Relaxed structures: CsNbTeO6

In CsNbTeO6, every Nb atom was replaced by Sb or Ta. Each began in the structure of CsNbTeO6, and the atoms and the lattice relaxed within its symmetry.

CsNbTeO6 (P312), relaxed in r2SCAN:
{"group": "P312", "cell": {"a": 5.325, "c": 6.719}, "sites": [["Cs", "1a", 0, 0, 0], ["Nb", "1d", "1/3", "2/3", 0.5], ["O", "6l", 0.401, 0.0091, 0.6635], ["Te", "1f", "2/3", "1/3", 0.5]]}

CsNbTeO6 (P312), relaxed in PBEsol:
{"group": "P312", "cell": {"a": 5.328, "c": 6.636}, "sites": [["Cs", "1a", 0, 0, 0], ["Nb", "1d", "1/3", "2/3", 0.5], ["O", "6l", 0.4003, 0.007, 0.6667], ["Te", "1f", "2/3", "1/3", 0.5]]}

CsNbTeO6 (P312), relaxed in r2SCAN+rVV10:
{"group": "P312", "cell": {"a": 5.311, "c": 6.612}, "sites": [["Cs", "1a", 0, 0, 0], ["Nb", "1d", "1/3", "2/3", 0.5], ["O", "6l", 0.4005, 0.0091, 0.6662], ["Te", "1f", "2/3", "1/3", 0.5]]}

CsSbTeO6 (P312), relaxed in PBEsol:
{"group": "P312", "cell": {"a": 5.28, "c": 6.761}, "sites": [["Cs", "1a", 0, 0, 0], ["O", "6l", 0.3904, 0.0081, 0.6655], ["Sb", "1d", "1/3", "2/3", 0.5], ["Te", "1f", "2/3", "1/3", 0.5]]}

CsSbTeO6 (P312), relaxed in r2SCAN+rVV10:
{"group": "P312", "cell": {"a": 5.247, "c": 6.75}, "sites": [["Cs", "1a", 0, 0, 0], ["O", "6l", 0.3893, 0.0082, 0.6637], ["Sb", "1d", "1/3", "2/3", 0.5], ["Te", "1f", "2/3", "1/3", 0.5]]}

CsTaTeO6 (P312), relaxed in PBEsol:
{"group": "P312", "cell": {"a": 5.324, "c": 6.65}, "sites": [["Cs", "1a", 0, 0, 0], ["O", "6l", 0.3997, 0.0068, 0.6666], ["Ta", "1d", "1/3", "2/3", 0.5], ["Te", "1f", "2/3", "1/3", 0.5]]}

CsTaTeO6 (P312), relaxed in r2SCAN+rVV10:
{"group": "P312", "cell": {"a": 5.303, "c": 6.627}, "sites": [["Cs", "1a", 0, 0, 0], ["O", "6l", 0.3996, 0.0086, 0.6659], ["Ta", "1d", "1/3", "2/3", 0.5], ["Te", "1f", "2/3", "1/3", 0.5]]}
